Relaxed structures: I4/mmm ZrH2(101) on P4/nmm ZrSiS(001)

6 cells of ZrH2(101) on 5 of ZrSiS(001), with [010] along [100]; the film is strained by +4.3% and +1.0% in the plane and −2.1% along its normal. The learned potential PET-MAD placed the film on the substrate, for up to three pairs of terminations. DFT then relaxed up to 6 Å on each side of the interface, with the rest of the substrate held and the rest of the film rigid, and the same atoms of each slab alone.

The interface (48 H, 20 S, 20 Si and 44 Zr atoms), relaxed in r2SCAN+rVV10:
132
Lattice="3.5438 0 0 0 17.719 0 0 0 40.32" pbc="T T F"
S 1.773 0.002 7.399
S 1.773 3.546 7.399
S 1.773 7.09 7.399
S 1.773 10.634 7.399
S 1.773 14.177 7.399
Zr 0.002 1.774 8.355
Zr 0.002 5.317 8.355
Zr 0.002 8.861 8.355
Zr 0.002 12.405 8.355
Zr 0.002 15.949 8.355
Si 3.542 0.001 10.516
Si 1.772 1.772 10.517
Si 3.542 3.545 10.516
Si 1.772 5.316 10.517
Si 3.542 7.088 10.516
Si 1.772 8.859 10.517
Si 3.542 10.632 10.516
Si 1.772 12.403 10.517
Si 3.542 14.176 10.516
Si 1.772 15.947 10.517
Zr 1.772 0 12.677
Zr 1.772 3.544 12.677
Zr 1.772 7.088 12.677
Zr 1.772 10.631 12.677
Zr 1.772 14.175 12.677
S 0 1.772 13.561
S 0 5.316 13.561
S 0 8.86 13.561
S 0 12.403 13.561
S 0 15.947 13.561
S 1.772 0 15.544
S 1.772 3.544 15.544
S 1.772 7.088 15.544
S 1.772 10.631 15.544
S 1.772 14.175 15.544
Zr 0 1.772 16.428
Zr 0 5.316 16.428
Zr 0 8.86 16.428
Zr 0 12.403 16.428
Zr 0 15.947 16.428
Si 1.771 1.774 18.576
Si 3.542 3.555 18.589
Si 1.771 5.325 18.611
Si 3.542 7.08 18.608
Si 1.771 8.852 18.584
Si 3.542 10.636 18.594
Si 1.77 12.413 18.64
Si 1.771 15.931 18.64
Si 3.542 17.709 18.595
Si 3.542 14.169 18.668
Zr 1.769 0.029 20.723
Zr 1.769 3.523 20.722
Zr 1.769 10.611 20.708
Zr 1.769 7.104 20.764
Zr 1.769 14.164 20.816
S 3.54 1.805 21.582
S 3.54 8.848 21.619
S 3.54 5.283 21.766
S 3.541 16.054 21.892
S 3.539 12.255 21.959
H 1.763 3.394 23.382
H 1.764 9.493 23.637
H 1.765 15.146 23.66
H 3.532 0.336 23.76
Zr 1.763 5.47 23.922
H 3.535 6.498 23.863
Zr 3.536 14.262 23.941
Zr 1.764 11.542 23.989
Zr 3.534 2.282 24.094
Zr 3.535 8.44 24.141
Zr 1.76 17.077 24.148
H 3.535 4.443 24.643
H 1.762 1.416 24.723
H 1.763 7.458 24.737
H 3.535 10.457 24.665
H 3.536 12.373 24.707
H 1.764 13.451 24.689
H 3.533 16.176 24.79
H 1.765 5.543 26.046
H 1.765 11.463 26.099
H 3.537 14.399 26.069
H 3.537 2.578 26.164
H 3.537 8.51 26.203
H 1.765 17.351 26.176
Zr 1.765 1.623 26.803
Zr 3.537 4.573 26.757
Zr 1.765 7.514 26.809
Zr 3.537 10.492 26.801
Zr 1.765 13.479 26.785
Zr 3.537 16.372 26.814
H 3.537 0.695 27.42
H 1.765 3.675 27.396
H 3.537 6.595 27.392
H 1.765 9.576 27.41
H 3.537 12.542 27.378
H 1.766 15.473 27.41
H 1.773 1.915 28.822
H 0.001 4.868 28.822
H 1.773 7.821 28.822
H 0.001 10.774 28.822
H 1.773 13.727 28.822
H 0.001 16.681 28.822
Zr 0.001 0.974 29.452
Zr 1.773 3.927 29.452
Zr 0.001 6.88 29.452
Zr 1.773 9.833 29.452
Zr 0.001 12.787 29.452
Zr 1.773 15.74 29.452
H 1.775 0.05 30.147
H 0.003 3.004 30.147
H 1.775 5.957 30.147
H 0.003 8.91 30.147
H 1.775 11.863 30.147
H 0.003 14.816 30.147
H 0.014 1.228 31.561
H 1.786 4.182 31.561
H 0.014 7.135 31.561
H 1.786 10.088 31.561
H 0.014 13.041 31.561
H 1.786 15.994 31.561
Zr 1.789 0.304 32.142
Zr 0.017 3.258 32.142
Zr 1.789 6.211 32.142
Zr 0.017 9.164 32.142
Zr 1.789 12.117 32.142
Zr 0.017 15.07 32.142
H 1.789 2.286 32.937
H 0.017 5.239 32.937
H 1.789 8.192 32.937
H 0.017 11.145 32.937
H 1.789 14.098 32.937
H 0.017 17.051 32.937

The strained slab of I4/mmm ZrH2(101) alone (48 H and 24 Zr atoms), relaxed in r2SCAN+rVV10:
72
Lattice="3.5438 0 0 0 17.719 0 0 0 23.04" pbc="T T F"
H 3.498 0.069 6.724
H 1.726 3.023 6.724
H 3.498 5.976 6.724
H 1.726 8.929 6.724
H 3.498 11.882 6.724
H 1.726 14.835 6.724
Zr 3.498 2.041 7.533
Zr 1.726 4.994 7.533
Zr 3.498 7.947 7.533
Zr 1.726 10.9 7.533
Zr 3.498 13.853 7.533
Zr 1.726 16.806 7.532
H 1.726 1.125 8.085
H 3.498 4.078 8.085
H 1.727 7.031 8.085
H 3.498 9.984 8.085
H 1.726 12.938 8.085
H 3.498 15.891 8.085
H 3.51 2.347 9.521
H 1.738 5.3 9.521
H 3.51 8.253 9.521
H 1.738 11.206 9.521
H 3.51 14.159 9.522
H 1.738 17.113 9.521
Zr 1.739 1.444 10.195
Zr 3.511 4.397 10.195
Zr 1.739 7.351 10.195
Zr 3.511 10.304 10.195
Zr 1.739 13.257 10.195
Zr 3.511 16.21 10.195
H 3.511 0.516 10.817
H 1.739 3.469 10.817
H 3.511 6.422 10.817
H 1.739 9.375 10.817
H 3.511 12.329 10.817
H 1.739 15.282 10.817
H 1.754 1.75 12.223
H 3.526 4.704 12.223
H 1.754 7.657 12.223
H 3.526 10.61 12.223
H 1.754 13.563 12.223
H 3.526 16.516 12.223
Zr 3.525 0.809 12.853
Zr 1.754 3.763 12.853
Zr 3.525 6.716 12.853
Zr 1.754 9.669 12.853
Zr 3.525 12.622 12.853
Zr 1.754 15.575 12.853
H 3.528 2.839 13.548
H 1.756 5.792 13.548
H 3.528 8.746 13.548
H 1.756 11.699 13.548
H 3.528 14.652 13.548
H 1.756 17.605 13.548
H 3.538 1.064 14.962
H 1.766 4.017 14.962
H 3.538 6.971 14.962
H 1.766 9.924 14.962
H 3.538 12.877 14.962
H 1.766 15.83 14.962
Zr 1.769 0.14 15.543
Zr 3.541 3.093 15.543
Zr 1.769 6.046 15.543
Zr 3.541 9 15.543
Zr 1.769 11.953 15.543
Zr 3.541 14.906 15.543
H 1.769 2.121 16.337
H 3.541 5.074 16.337
H 1.769 8.028 16.337
H 3.541 10.981 16.337
H 1.769 13.934 16.337
H 3.541 16.887 16.337
